Relaxed surfaces of La4Sb3As (Pm-3m)

Miller indices refer to the conventional cell with roughly a = 6.5 Å. A slab's termination, or an adsorbate's site, needn't be the most stable one. Unless it was free, the lattice is the bulk crystal's, which may come from another functional.

A (100) slab (2 As, 8 La and 6 Sb atoms), relaxed in r2SCAN+rVV10 with the first 8 atoms held:
16
Lattice="6.4502 0 0 0 6.4502 0 0 0 25.3153" pbc="T T F"
La 0 0 11.045
Sb 3.225 0 11.045
Sb 0 3.225 11.045
La 3.225 3.225 11.045
As 0 0 14.27
La 3.225 0 14.27
La 0 3.225 14.27
Sb 3.225 3.225 14.27
Sb 3.225 3.225 7.697
La 3.225 0 7.891
La 0 3.225 7.891
As 0 0 7.989
La 0 0 17.25
Sb 3.225 0 17.543
Sb 0 3.225 17.543
La 3.225 3.225 17.474

A (110) slab (3 As, 12 La and 9 Sb atoms), relaxed in r2SCAN+rVV10:
24
Lattice="6.4502 0 0 0 9.122 0 0 0 29.323" pbc="T T F"
Sb 3.225 2.385 7.822
La 0 2.504 8.146
La 3.225 0.116 10.048
Sb 0 9.089 9.988
La 3.225 4.459 10.19
As 0 4.434 10.302
La 0 6.829 12.314
Sb 3.225 6.86 12.298
La 0 2.191 12.446
Sb 3.225 2.239 12.418
Sb 0 4.557 14.661
La 3.225 4.584 14.661
As 0 9.043 14.661
La 3.225 9.065 14.661
La 0 2.191 16.877
Sb 3.225 2.239 16.905
La 0 6.829 17.009
Sb 3.225 6.86 17.025
As 0 4.434 19.021
La 3.225 4.459 19.133
La 3.225 0.116 19.275
Sb 0 9.089 19.335
La 0 2.504 21.177
Sb 3.225 2.385 21.501

A (310) slab (5 As, 20 La and 15 Sb atoms), relaxed in r2SCAN+rVV10 with the first 12 atoms held:
40
Lattice="6.4502 0 0 0 20.3974 0 0 0 25.8387" pbc="T T F"
La 0 5.099 11.899
Sb 3.225 5.099 11.899
La 0 15.298 11.899
Sb 3.225 15.298 11.899
As 0 2.04 12.919
La 3.225 2.04 12.919
Sb 0 12.238 12.919
La 3.225 12.238 12.919
La 0 9.179 13.939
Sb 3.225 9.179 13.939
La 0 19.377 13.939
Sb 3.225 19.377 13.939
Sb 3.225 17.114 7.726
La 0 16.85 7.952
Sb 0 4.094 8.817
La 3.225 3.968 8.924
La 3.225 14.19 8.944
As 0 14.16 9.037
Sb 3.225 1.047 9.806
Sb 3.225 11.118 9.773
La 0 11.123 9.974
La 0 1.161 10.061
La 3.225 18.351 10.725
Sb 0 18.375 10.773
As 0 8.243 11.018
La 3.225 8.202 10.964
La 3.225 6.03 14.926
Sb 0 6.09 15.047
La 3.225 16.327 15.019
As 0 16.353 14.969
La 0 2.991 15.768
La 0 13.216 15.898
Sb 3.225 3.062 16.019
Sb 3.225 13.283 16.021
As 0 10.429 16.753
La 3.225 10.361 16.837
Sb 0 0.043 17.047
La 3.225 20.372 16.969
La 0 17.413 17.745
Sb 3.225 17.38 18.063

A (210) slab (4 As, 16 La and 12 Sb atoms), relaxed in r2SCAN+rVV10 with the first 16 atoms held:
32
Lattice="6.4502 0 0 0 14.4231 0 0 0 25.7362" pbc="T T F"
As 0 2.885 10.705
La 3.225 2.885 10.705
La 0 10.096 10.705
Sb 3.225 10.096 10.705
La 0 0 12.147
Sb 3.225 0 12.147
Sb 0 7.212 12.147
La 3.225 7.212 12.147
La 0 4.327 13.589
Sb 3.225 4.327 13.589
As 0 11.538 13.589
La 3.225 11.538 13.589
Sb 0 1.442 15.032
La 3.225 1.442 15.032
La 0 8.654 15.032
Sb 3.225 8.654 15.032
Sb 3.225 1.437 7.806
La 3.225 8.511 8.011
La 0 1.456 8.113
As 0 8.495 8.126
Sb 3.225 5.724 9.204
Sb 0 12.986 9.207
La 0 5.828 9.346
La 3.225 13.086 9.294
As 0 5.733 16.286
La 0 12.815 16.256
La 3.225 5.726 16.384
Sb 3.225 12.986 16.511
La 0 3.22 17.688
La 3.225 10.221 17.809
Sb 3.225 2.989 17.914
Sb 0 10.092 17.934
